Relaxed structures from a DFT study of randomly placed Al vacancies in Al4Ca (I4/mmm); 6.0 per 100 lattice sites, or 8% of the Al sites

They can include metastable forms, forms that only their symmetry keeps from distorting, and reference structures, such as a clean host or a free molecule. Many lattices were held, and may come from another functional. Learned potentials proposed many of the starting structures, and made any amorphous part.

A periodic cell (148 Al and 40 Ca atoms), relaxed in PBEsol with the lattice free:
188
Lattice="0.0054 8.5831 -10.9009 -0.0172 -12.8842 -10.9081 -16.7967 -0.0183 -0.0058" pbc="T T T"
Al -8.483 -2.141 -19.446
Al -12.408 -2.105 -19.345
Al -0.163 -2.169 -19.235
Al -4.344 -6.378 -19.102
Al -14.505 -4.373 -19.069
Al -2.346 -4.289 -19.065
Al -6.161 -4.281 -19.041
Al -4.234 -2.286 -19.027
Al -11.788 -4.302 -18.123
Al -8.794 -4.342 -18.056
Al -0.025 -4.346 -17.756
Al -8.419 -0.067 -17.711
Al -12.484 -0.031 -17.666
Al -0.06 -0.019 -17.679
Al -4.217 -0.039 -17.619
Ca -14.689 -6.453 -16.468
Ca -14.702 -2.168 -16.504
Ca -6.318 -2.152 -16.463
Ca -10.472 -6.537 -16.378
Ca -2.086 -6.457 -16.432
Ca -6.312 -6.399 -16.428
Ca -2.116 -2.187 -16.438
Ca -10.464 -2.073 -16.396
Ca -14.679 2.062 -16.315
Ca -10.484 2.141 -16.289
Ca -6.283 2.139 -16.262
Ca -2.139 2.088 -16.296
Al -12.536 -4.287 -15.51
Al -16.797 -8.63 -15.388
Al -8.393 -4.292 -15.432
Al -8.434 -8.603 -15.157
Al -0.047 -4.283 -15.229
Al -0.024 -0.076 -15.157
Al -8.37 -0.034 -15.176
Al -12.571 -8.597 -15.072
Al -4.176 -0.058 -15.092
Al -12.622 -0.012 -15.132
Al -4.186 -9.015 -14.787
Al -4.186 -6.374 -13.903
Al -6.186 -4.274 -13.887
Al -16.796 -6.469 -13.755
Al -14.633 -4.286 -13.777
Al -2.288 -4.291 -13.84
Al -4.218 -2.351 -13.817
Al -15.11 4.137 -13.761
Al -14.774 -8.541 -13.656
Al -8.383 -6.352 -13.735
Al -12.6 -6.329 -13.749
Al -10.49 -4.277 -13.743
Al -12.572 -2.244 -13.727
Al -8.376 -2.24 -13.713
Al -0.019 2.083 -13.689
Al -1.735 4.148 -13.731
Al -0.116 -10.589 -13.625
Al -6.397 -8.524 -13.559
Al -1.961 -8.502 -13.592
Al -0.023 -2.209 -13.616
Al -10.491 0.002 -13.591
Al -6.295 -0.008 -13.556
Al -8.395 2.088 -13.595
Al -12.386 -10.714 -13.452
Al -8.39 -10.731 -13.544
Al -10.448 -8.727 -13.46
Al -14.732 0 -13.537
Al -2.074 -0.003 -13.495
Al -12.697 2.074 -13.486
Al -4.08 2.092 -13.511
Al -10.494 4.399 -13.427
Al -6.324 4.541 -13.297
Al -5.707 -10.913 -12.645
Al -2.746 -10.88 -12.65
Al -15.152 6.444 -12.52
Al -1.946 6.461 -12.468
Al -14.725 -10.755 -12.219
Al -14.715 -6.369 -12.158
Al -10.491 -6.414 -12.183
Al -6.23 -6.298 -12.208
Al -2.139 -6.316 -12.171
Al -14.657 -2.218 -12.118
Al -10.469 -2.168 -12.112
Al -6.266 -2.217 -12.134
Al -2.193 -2.24 -12.109
Al -6.272 2.186 -12.061
Al -10.499 2.136 -12.026
Al -14.838 2.123 -11.896
Al -1.979 2.12 -11.879
Al -10.397 6.574 -11.821
Al -10.354 -10.824 -11.568
Ca -12.658 -8.545 -10.952
Ca -8.308 -8.514 -10.964
Ca -4.204 -8.481 -10.992
Ca -0.079 -12.788 -10.924
Ca -16.806 -8.589 -10.924
Ca -12.565 -4.307 -10.877
Ca -8.395 -4.299 -10.884
Ca -0.018 -4.272 -10.874
Ca -12.632 4.272 -10.909
Ca -4.135 4.28 -10.907
Ca -0.043 4.349 -10.9
Ca -4.229 8.392 -10.915
Ca -4.21 -4.288 -10.818
Ca -0.015 -0.167 -10.834
Ca -12.604 -0.029 -10.82
Ca -8.384 0.016 -10.796
Ca -4.177 -0.019 -10.81
Ca -8.375 4.253 -10.791
Al -6.197 -10.847 -9.972
Al -2.287 -10.821 -9.986
Al -14.783 6.476 -9.92
Al -2.121 6.489 -9.811
Al -14.71 -10.79 -9.694
Al -10.504 -6.486 -9.669
Al -6.287 -6.435 -9.682
Al -14.773 -6.388 -9.628
Al -2.031 -6.392 -9.63
Al -14.725 -2.273 -9.59
Al -2.103 -2.214 -9.558
Al -10.422 -2.119 -9.577
Al -6.326 -2.114 -9.581
Al -6.257 2.092 -9.536
Al -10.496 2.176 -9.493
Al -15.353 2.084 -9.277
Al -1.539 2.112 -9.248
Al -10.289 7.158 -9.215
Al -10.462 -8.844 -8.513
Al -7.841 6.432 -8.481
Al -2.18 -8.706 -8.358
Al -6.288 -8.725 -8.336
Al -14.628 4.399 -8.279
Al -6.129 4.371 -8.268
Al -10.46 4.566 -8.33
Al -12.656 6.364 -8.294
Al -14.677 -8.613 -8.222
Al -12.786 2.094 -8.215
Al -2.24 4.422 -8.208
Al -0.001 6.268 -8.169
Al -12.625 -6.381 -8.127
Al -8.389 -6.393 -8.125
Al -4.179 -6.393 -8.123
Al -10.515 -4.319 -8.13
Al -6.275 -4.305 -8.118
Al -12.567 -2.167 -8.053
Al -14.579 -0.147 -8.105
Al -4.076 2.137 -8.068
Al -14.819 -4.308 -7.954
Al -1.994 -4.29 -7.965
Al -4.233 -2.098 -7.965
Al -2.272 -0.1 -8.016
Al -0.011 -6.23 -7.935
Al -0.013 -2.102 -7.869
Al -8.367 -1.969 -7.876
Al -10.322 -0.012 -7.947
Al -6.367 -0.023 -7.907
Al -8.351 1.97 -7.897
Al -16.792 0.762 -7.167
Al -0.008 3.685 -7.064
Al -8.344 4.385 -6.793
Al -12.53 4.25 -6.707
Al -8.402 -4.259 -6.582
Al -12.609 -4.297 -6.517
Al -4.183 -4.307 -6.506
Al -12.513 0.02 -6.537
Al -4.196 4.366 -6.487
Al -4.261 0.072 -6.294
Al -0.012 -4.204 -5.992
Al -8.34 -0.013 -5.861
Ca -2.102 2.131 -5.369
Ca -14.596 2.151 -5.375
Ca -10.508 2.178 -5.352
Ca -6.3 2.271 -5.409
Ca -10.563 -2.192 -5.263
Ca -6.23 -2.248 -5.343
Ca -14.662 -2.064 -5.272
Ca -2.201 -2.076 -5.256
Al -8.367 -4.26 -4.067
Al -12.705 -4.303 -3.993
Al -4.151 -4.239 -3.959
Al -12.642 0.021 -3.994
Al -4.147 0.431 -3.632
Al -6.777 -0.039 -3.181
Al -1.434 -0.015 -3.04
Al -15.184 0.096 -2.955
Al -10.246 0.056 -2.738
Al -8.337 -2.102 -2.602
Al -12.561 -2.123 -2.499
Al -4.515 -2.02 -2.548
Ca -8.107 -0.062 -0.149
Ca -12.673 -0.014 -0.063

A periodic cell (148 Al and 40 Ca atoms), relaxed in PBEsol with the lattice free:
188
Lattice="-12.8238 8.5647 0.0192 8.5085 8.5279 10.6181 8.5422 8.5303 -10.6469" pbc="T T T"
Al 6.491 11.347 -8.856
Al -2.14 17.019 -8.579
Al 9.099 10.679 -8.453
Al -0.261 14.928 -8.322
Al -3.929 14.977 -8.322
Al 6.194 8.711 -7.96
Al 2.144 12.626 -7.942
Al 4.13 10.757 -7.761
Al 4.271 14.209 -7.399
Al 8.163 12.776 -7.094
Al 8.595 8.603 -6.815
Al -4.243 12.848 -6.806
Al -0.171 12.795 -6.765
Al -0.168 17.154 -6.828
Al 4.206 8.555 -6.191
Ca 10.622 10.695 -5.491
Ca -2.189 14.995 -5.47
Ca 6.391 10.62 -5.382
Ca -2.234 10.696 -5.423
Ca -6.395 14.959 -5.37
Ca 1.965 15.018 -5.426
Ca 2.01 6.553 -5.269
Ca 1.963 10.636 -5.324
Ca 6.485 15.061 -5.302
Ca 2.134 19.208 -5.339
Al 4.242 12.788 -4.791
Al 8.452 12.764 -4.463
Al 12.728 12.74 -4.273
Al -4.249 12.9 -4.27
Al -0.142 17.132 -4.302
Al 8.378 8.592 -4.199
Al -0.071 12.815 -4.242
Al -0.157 8.65 -4.104
Al -4.428 8.537 -4.049
Al 4.306 17.156 -4.028
Al 9.159 17.168 -3.678
Al 4.311 8.165 -3.565
Al 0.886 4.312 -3.468
Al 3.826 4.465 -3.493
Al -6.87 8.538 -2.88
Al 4.18 14.751 -2.852
Al 6.282 12.555 -2.764
Al 2.18 12.71 -2.819
Al -6.383 12.849 -2.751
Al 8.46 14.778 -2.798
Al -0.129 14.986 -2.769
Al 2.005 17.026 -2.759
Al -4.247 10.765 -2.713
Al 4.123 10.797 -2.695
Al 8.529 10.807 -2.716
Al -2.171 12.851 -2.689
Al 10.594 12.933 -2.722
Al 12.856 14.832 -2.734
Al -2.234 17.183 -2.732
Al -0.04 19.203 -2.705
Al 2.016 21.339 -2.661
Al -4.139 6.371 -2.576
Al -4.469 15.008 -2.649
Al 6.523 17.096 -2.62
Al -0.055 6.573 -2.505
Al -2.246 8.493 -2.544
Al 1.962 8.811 -2.513
Al 0.053 10.803 -2.549
Al -8.872 10.572 -2.431
Al 4.683 19.184 -2.258
Al 8.088 19.239 -2.278
Al 6.417 9.304 -2.221
Al 2.657 6.295 -1.91
Al 5.78 6.629 -1.803
Al 10.599 18.528 -1.652
Al 10.65 15.533 -1.602
Al -6.439 10.657 -1.312
Al 6.337 14.813 -1.322
Al 2.017 14.854 -1.283
Al -6.381 6.429 -1.234
Al -2.165 10.715 -1.159
Al 10.665 10.772 -1.201
Al 14.917 14.947 -1.186
Al -2.261 15.021 -1.224
Al 2.149 19.145 -1.233
Al -2.14 6.363 -0.839
Al 2.107 10.822 -0.649
Al -10.665 10.536 -0.154
Ca 0.097 4.364 -0.089
Ca 4.222 8.631 -0.094
Ca -8.467 12.873 -0.084
Ca 4.256 12.91 -0.061
Ca -8.269 8.53 0.049
Ca -0.096 8.611 0.018
Ca -4.297 12.838 0.005
Ca -0.17 12.885 0.032
Ca 8.575 12.865 -0.037
Ca 4.129 16.919 -0.047
Ca 8.467 16.945 0.014
Ca -4.21 17.146 0.008
Ca -0.072 17.073 -0.032
Ca 12.849 17.056 0.043
Ca 3.957 21.338 0.04
Ca 8.763 21.328 -0.027
Ca -0.029 21.356 0.036
Al 6.394 23.481 -0.03
Ca -4.342 4.272 0.074
Ca -4.293 8.604 0.057
Ca 16.779 17.054 0.058
Al 6.349 19.257 0.126
Al 6.413 10.685 0.635
Al 2.201 6.508 0.751
Al 6.374 6.548 0.844
Al 10.683 14.929 1.039
Al 10.687 19.072 0.981
Al -6.509 10.808 1.234
Al 6.413 14.89 1.211
Al -2.177 10.658 1.329
Al 1.957 14.865 1.263
Al -2.169 15.036 1.285
Al 1.992 19.104 1.309
Al -2.135 19.218 1.335
Al -6.264 6.384 1.378
Al 14.883 14.945 1.366
Al -2.116 5.749 1.778
Al 6.343 21.321 2.102
Al -9.033 10.733 2.225
Al 4.427 19.196 2.344
Al 8.338 19.175 2.31
Al 2.107 4.391 2.398
Al 2.18 8.772 2.379
Al 4.277 10.636 2.383
Al 2.103 12.464 2.386
Al 6.288 17.254 2.358
Al 4.253 6.535 2.528
Al 0.254 6.63 2.572
Al 6.371 8.638 2.565
Al 0.116 10.663 2.601
Al 6.5 12.662 2.639
Al -6.345 13.051 2.58
Al -4.408 15.028 2.649
Al 4.199 14.951 2.614
Al -1.948 8.418 2.701
Al -6.373 8.638 2.68
Al 8.416 10.725 2.657
Al 8.581 14.774 2.725
Al 10.674 17.043 2.687
Al -4.356 10.728 2.767
Al 10.608 12.839 2.78
Al -2.142 12.862 2.76
Al 12.662 14.917 2.811
Al 1.831 21.308 2.782
Al -0.098 15.094 2.914
Al 1.815 17.014 2.874
Al -1.983 17.1 2.926
Al -0.082 19.149 2.976
Al -8.566 12.771 3.89
Al 4.239 12.735 3.984
Al 4.178 17.14 4.028
Al 8.354 17.101 3.97
Al -4.195 8.373 4.066
Al 4.192 8.626 4.193
Al 8.534 8.552 4.198
Al 0.055 12.827 4.211
Al 0.211 8.636 4.309
Al -4.279 12.891 4.266
Al 8.523 12.741 4.533
Al 12.641 12.802 4.518
Ca 2.163 6.332 5.211
Ca 2.156 10.834 5.339
Ca 6.319 14.987 5.281
Ca 2.117 19.257 5.342
Ca 6.354 6.428 5.353
Ca 6.356 10.616 5.35
Ca -2.107 10.672 5.388
Ca 2.157 14.869 5.378
Ca -2.179 14.961 5.524
Ca -2.174 19.107 5.489
Al 4.379 12.803 6.493
Al -4.192 12.794 6.813
Al -0.07 12.846 6.803
Al -4.32 17.069 6.784
Al 3.657 8.592 6.86
Al 6.62 12.844 7.964
Al 6.216 8.657 8.052
Al 4.405 10.784 8.107
Al 2.24 12.643 8.079
Al -0.319 15.067 8.242
Al 8.686 10.621 8.34
Al -4.024 14.962 8.371
Al -2.145 17.044 8.389
Al -2.155 12.895 8.549
Al 6.411 10.814 9.776

A periodic cell (148 Al and 40 Ca atoms), relaxed in PBEsol with the lattice free:
188
Lattice="-12.8103 8.5873 0.0129 8.5079 8.5552 10.5624 8.5313 8.5577 -10.5828" pbc="T T T"
Al 6.379 11.438 -8.82
Al -2.162 17.144 -8.498
Al 8.894 10.671 -8.295
Al -3.879 15.041 -8.281
Al -0.321 14.975 -8.293
Al 2.157 12.605 -7.979
Al 6.251 8.763 -7.936
Al 4.072 10.552 -7.879
Al 8.03 12.865 -7.083
Al 4.689 13.042 -7.04
Al -4.224 12.89 -6.789
Al -0.201 17.158 -6.755
Al -0.15 12.816 -6.742
Al -4.226 17.164 -6.648
Al 4.234 8.537 -6.134
Ca -2.231 10.715 -5.374
Ca 6.346 10.706 -5.367
Ca 10.617 10.712 -5.449
Ca 1.964 14.926 -5.442
Ca -6.375 14.965 -5.371
Ca -2.178 15.012 -5.403
Ca 2.038 10.709 -5.295
Ca 6.506 15.033 -5.312
Ca 2.002 19.372 -5.342
Ca 2.025 6.586 -5.211
Al 4.309 17.199 -4.806
Al 8.478 12.809 -4.466
Al 4.245 12.838 -4.382
Al -4.261 12.878 -4.256
Al -0.068 12.789 -4.2
Al 12.69 12.826 -4.233
Al -0.086 17.157 -4.244
Al -4.423 8.593 -4.049
Al 8.175 8.582 -4.019
Al -0.111 8.707 -4.034
Al 9.096 17.228 -3.662
Al 3.838 4.415 -3.484
Al 4.442 8.271 -3.466
Al 0.904 4.336 -3.429
Al 4.197 15.077 -2.914
Al 2.263 17.14 -2.943
Al -6.82 8.592 -2.811
Al 8.584 10.848 -2.759
Al 8.437 14.82 -2.797
Al -0.065 14.997 -2.777
Al 6.319 17.121 -2.82
Al -2.247 17.23 -2.756
Al -4.251 10.789 -2.668
Al 6.357 12.605 -2.686
Al -2.172 12.882 -2.653
Al -6.373 12.986 -2.669
Al 10.574 13.005 -2.677
Al 12.846 14.903 -2.715
Al -4.298 14.958 -2.678
Al -0.048 19.28 -2.724
Al 2.018 21.413 -2.659
Al -4.173 6.427 -2.586
Al 4.012 10.834 -2.568
Al 2.1 12.779 -2.64
Al -0.024 6.598 -2.471
Al -2.252 8.557 -2.531
Al 4.574 19.162 -2.462
Al 1.998 8.852 -2.432
Al 0.084 10.83 -2.437
Al -8.897 10.6 -2.337
Al 7.968 19.246 -2.283
Al 2.717 6.318 -1.943
Al 6.365 9.811 -1.88
Al 6.08 6.906 -1.769
Al 10.544 18.619 -1.716
Al 10.619 15.637 -1.643
Al -6.436 10.744 -1.257
Al 6.311 14.907 -1.343
Al 2.078 15.038 -1.306
Al 2.143 19.183 -1.279
Al -6.376 6.485 -1.176
Al 10.662 10.807 -1.205
Al 14.907 14.999 -1.182
Al -2.166 15.091 -1.216
Al -2.183 10.762 -1.103
Al -2.168 6.397 -0.879
Al 2.072 10.818 -0.36
Ca 4.221 8.637 -0.061
Ca -8.408 12.939 -0.064
Ca 4.164 17.026 -0.054
Ca -0.066 17.168 -0.063
Ca 8.749 21.393 -0.063
Al 6.399 23.568 -0.082
Ca -4.36 4.279 0.037
Ca 0.013 4.393 -0.046
Ca -0.152 8.634 0.034
Al -10.657 10.643 0.035
Ca -4.273 12.947 0.029
Ca 8.524 12.881 -0.05
Ca -0.146 12.979 0.03
Ca 4.261 12.97 -0.045
Ca 8.428 17.001 -0.042
Ca 12.836 17.108 0.012
Ca 16.796 17.095 0.024
Ca -4.203 17.193 -0.014
Ca -0.017 21.412 0.021
Ca 3.958 21.405 0.011
Ca -8.26 8.592 0.088
Ca -4.279 8.614 0.098
Al 6.325 19.34 0.083
Al 2.174 6.493 0.708
Al 6.391 10.704 0.808
Al 6.374 6.611 0.894
Al 10.616 19.078 0.904
Al 10.658 14.966 0.983
Al 1.991 15.028 1.238
Al 6.412 14.968 1.196
Al -6.284 10.822 1.314
Al -2.154 15.147 1.291
Al 2.03 19.157 1.277
Al -2.151 19.272 1.322
Al -6.243 6.403 1.438
Al -2.266 10.761 1.405
Al 14.901 15.011 1.372
Al -2.268 5.963 1.77
Al 6.359 21.375 2.072
Al 2.05 4.307 2.32
Al 2.149 8.762 2.342
Al -8.834 10.766 2.288
Al 8.315 19.23 2.274
Al 4.461 19.279 2.303
Al 4.182 10.673 2.382
Al 2.094 12.623 2.376
Al 6.295 17.301 2.379
Al 4.205 6.581 2.505
Al 0.207 6.656 2.529
Al 0.152 10.744 2.516
Al 6.357 8.663 2.629
Al 6.509 12.748 2.638
Al -6.408 13.113 2.565
Al 4.214 15.027 2.611
Al 8.427 10.766 2.698
Al 10.585 12.897 2.737
Al -2.082 12.976 2.747
Al 8.581 14.858 2.71
Al -4.386 15.048 2.662
Al 10.642 17.049 2.665
Al 1.856 21.372 2.742
Al -1.986 8.559 2.77
Al -6.398 8.659 2.756
Al 12.645 14.971 2.765
Al -0.072 15.114 2.882
Al 1.721 17.123 2.913
Al -1.899 17.182 2.942
Al -0.074 19.268 2.914
Al -4.247 10.242 3.12
Al -4.231 7.207 3.235
Al 4.161 4.297 3.846
Al 4.243 12.797 3.944
Al 4.128 17.245 3.98
Al 8.373 17.189 3.983
Al -4.285 12.78 4.119
Al 4.149 8.656 4.196
Al 0.089 12.877 4.209
Al -4.238 17.152 4.205
Al 0.196 8.697 4.259
Al 8.526 12.819 4.522
Al 12.624 12.865 4.464
Ca 2.122 6.378 5.184
Ca 6.372 6.439 5.319
Ca 6.354 10.651 5.324
Ca 2.164 10.884 5.303
Ca 2.168 14.946 5.346
Ca 6.319 15.081 5.259
Ca -2.018 10.811 5.37
Ca 2.061 19.343 5.371
Ca -2.174 14.989 5.473
Ca -2.157 19.177 5.464
Al 4.401 12.868 6.454
Al -4.208 12.855 6.69
Al 8.511 8.561 6.76
Al -0.034 12.88 6.803
Al 3.596 8.633 6.856
Al 6.637 12.893 7.907
Al 6.189 8.675 7.981
Al 4.403 10.837 8.037
Al 2.278 12.742 8.034
Al -0.295 15.125 8.192
Al 8.757 10.675 8.346
Al -4.02 14.995 8.285
Al -2.185 12.916 8.446
Al -2.125 17.09 8.372
Al 6.413 10.838 9.698

A periodic cell (148 Al and 40 Ca atoms), relaxed in PBEsol with the lattice free:
188
Lattice="8.5659 4.2997 -10.6794 -10.6985 10.6676 -5.3655 4.3028 12.784 10.6494" pbc="T T T"
Al 0.188 14.914 -13.262
Al -2.155 14.193 -12.378
Al 2.11 10.59 -11.88
Ca -0.038 16.952 -10.894
Ca 4.165 12.806 -10.776
Ca 4.251 8.571 -10.664
Ca 0.083 12.761 -10.669
Ca -4.442 12.789 -10.63
Ca 8.555 4.428 -10.543
Al 2.267 15.092 -9.936
Al -2.201 14.831 -9.781
Al -2.23 10.722 -9.659
Al 2.11 10.663 -9.36
Al 6.585 6.515 -9.251
Al 6.466 12.86 -8.356
Al -2.106 17.124 -8.38
Al -0.019 19.17 -8.438
Al 4.493 10.804 -8.263
Al 0.051 14.986 -8.333
Al 4.085 6.363 -8.206
Al 2.027 8.331 -8.161
Al 6.38 8.878 -8.23
Al 2.225 13.043 -8.219
Al 2.194 17.108 -8.218
Al 2.28 21.224 -8.215
Al 4.295 15.26 -8.093
Al 6.236 4.305 -7.982
Al -0.143 10.59 -8.002
Al -2.248 12.785 -7.987
Al -4.218 14.768 -7.998
Al -2.216 8.642 -7.922
Al -4.254 10.682 -7.882
Al -6.407 12.77 -7.799
Al 8.752 8.025 -7.422
Al 4.375 12.966 -6.763
Al -4.208 17.106 -6.795
Al 0.013 17.106 -6.784
Al 0.059 21.254 -6.792
Al 4.234 8.575 -6.732
Al 0.064 12.886 -6.745
Al 4.091 4.245 -6.531
Al -0.019 8.455 -6.415
Al -4.272 8.628 -6.164
Al -4.264 12.731 -6.166
Al -8.559 12.83 -6.215
Ca 6.319 6.365 -5.486
Ca 6.402 10.769 -5.536
Ca 2.193 15.014 -5.486
Ca 6.511 14.958 -5.478
Ca -2.083 19.2 -5.493
Ca 2.176 19.189 -5.508
Ca 2.181 23.278 -5.481
Ca 2.161 10.736 -5.449
Ca -2.068 14.988 -5.45
Ca 2.093 6.403 -5.287
Ca -6.545 10.614 -5.253
Ca -2.015 10.738 -5.272
Ca -6.248 14.952 -5.338
Ca 6.394 19.016 -5.32
Ca -2.181 6.373 -5.214
Al 8.583 8.509 -4.791
Al 4.36 21.14 -4.385
Al 8.643 12.834 -4.339
Al -4.131 17.127 -4.269
Al 0.079 17.107 -4.255
Al 0.028 21.226 -4.255
Al 4.228 8.522 -4.188
Al 0.06 12.939 -4.232
Al 4.34 12.961 -4.244
Al 4.216 4.266 -3.991
Al 8.559 17.074 -4
Al -0.073 4.265 -3.913
Al -0.187 8.519 -3.833
Al 0.694 25.54 -3.806
Al 3.622 25.544 -3.805
Al -4.212 9.029 -3.548
Al -4.541 12.469 -3.515
Al -8.528 13.064 -3.548
Al 6.574 8.571 -2.97
Al 8.642 10.57 -3.003
Al 4.403 15.32 -2.997
Al 2.333 17.16 -2.892
Al -4.41 6.378 -2.774
Al -6.678 8.409 -2.756
Al 4.342 10.745 -2.783
Al 2.211 12.838 -2.752
Al 6.52 12.851 -2.789
Al 4.359 23.231 -2.809
Al 10.724 12.883 -2.695
Al -2.031 12.995 -2.671
Al -4.059 15.025 -2.718
Al -6.246 16.987 -2.744
Al -2.038 17.13 -2.659
Al 4.394 19.106 -2.684
Al 2.192 21.439 -2.733
Al -0.091 23.308 -2.722
Al -0.015 10.863 -2.628
Al 8.714 14.868 -2.622
Al 0.039 15.042 -2.649
Al -4.127 19.199 -2.646
Al -0.05 19.175 -2.637
Al -2.067 21.236 -2.623
Al 4.061 6.433 -2.492
Al 2.151 8.444 -2.536
Al 6.37 17.352 -2.496
Al 8.418 19.261 -2.501
Al 6.35 21.051 -2.516
Al 2.132 4.343 -2.394
Al -2.267 4.67 -2.41
Al 0.163 6.371 -2.313
Al -2.194 7.723 -2.151
Al -6.544 14.289 -2.021
Al -2.648 10.516 -1.851
Al -5.812 10.806 -1.879
Al 2.151 24.076 -1.638
Al 6.572 10.672 -1.341
Al 2.33 15.013 -1.324
Al 6.423 15.016 -1.296
Al 2.196 19.264 -1.271
Al 2.223 10.724 -1.199
Al -2.183 23.467 -1.173
Al 10.889 14.986 -1.04
Al -2.053 15.052 -0.965
Al -2.083 19.164 -0.912
Al 2.153 6.443 -0.443
Ca -4.189 12.928 -0.181
Ca 4.44 8.619 -0.055
Ca 0.008 8.76 -0.122
Ca 4.375 12.795 -0.073
Ca 8.671 17.019 -0.06
Ca -4.344 17.121 -0.087
Ca -0.033 4.193 -0.013
Ca 8.634 12.815 -0.042
Ca 0.128 12.886 -0.021
Ca 4.258 17.049 0.003
Ca 0.169 17.072 -0.012
Ca -4.256 21.291 0.017
Ca 4.195 21.416 -0.036
Ca -0.009 21.329 0.056
Al -2.093 6.483 0.378
Al 6.405 19.18 0.388
Al -6.436 14.866 0.652
Al -2.254 10.793 0.801
Al -6.472 19.203 1.046
Al 6.5 10.702 1.206
Al 2.335 14.95 1.219
Al 6.473 14.929 1.234
Al 2.271 10.564 1.347
Al 2.166 19.2 1.263
Al -2.205 23.374 1.356
Al -2.167 15.578 1.63
Al -2.115 18.55 1.686
Al 2.184 5.106 1.986
Al 2.191 7.943 2.119
Al -0.165 6.4 2.354
Al -0.133 10.783 2.431
Al -2.207 12.874 2.543
Al 6.336 17.232 2.491
Al 4.425 19.186 2.545
Al -6.417 21.478 2.466
Al -4.447 14.636 2.572
Al 0.142 14.839 2.608
Al 8.765 14.892 2.557
Al -4.419 19.291 2.665
Al -4.449 23.499 2.705
Al 4.391 11.019 2.839
Al 2.292 12.821 2.789
Al 6.344 12.815 2.794
Al 1.939 17.069 2.83
Al -2.119 21.188 2.798
Al 4.36 14.72 2.887
Al 0.098 19.342 2.854
Al -3.738 16.933 3.653
Al 0.143 8.564 3.794
Al -0.731 17.003 3.758
Al 4.163 8.623 3.86
Al -0.019 12.768 4.122
Al 4.235 17.046 4.161
Al -4.417 21.362 4.283
Ca 2.167 6.42 5.056
Ca 2.159 10.715 5.284
Ca -2.218 19.226 5.334
Ca 2.106 14.917 5.404
Ca 6.4 14.924 5.436
Al -0.105 16.98 6.402
Al 2.35 12.774 7.94
Al 4.373 14.755 8.009
Al 2.163 15.013 9.46
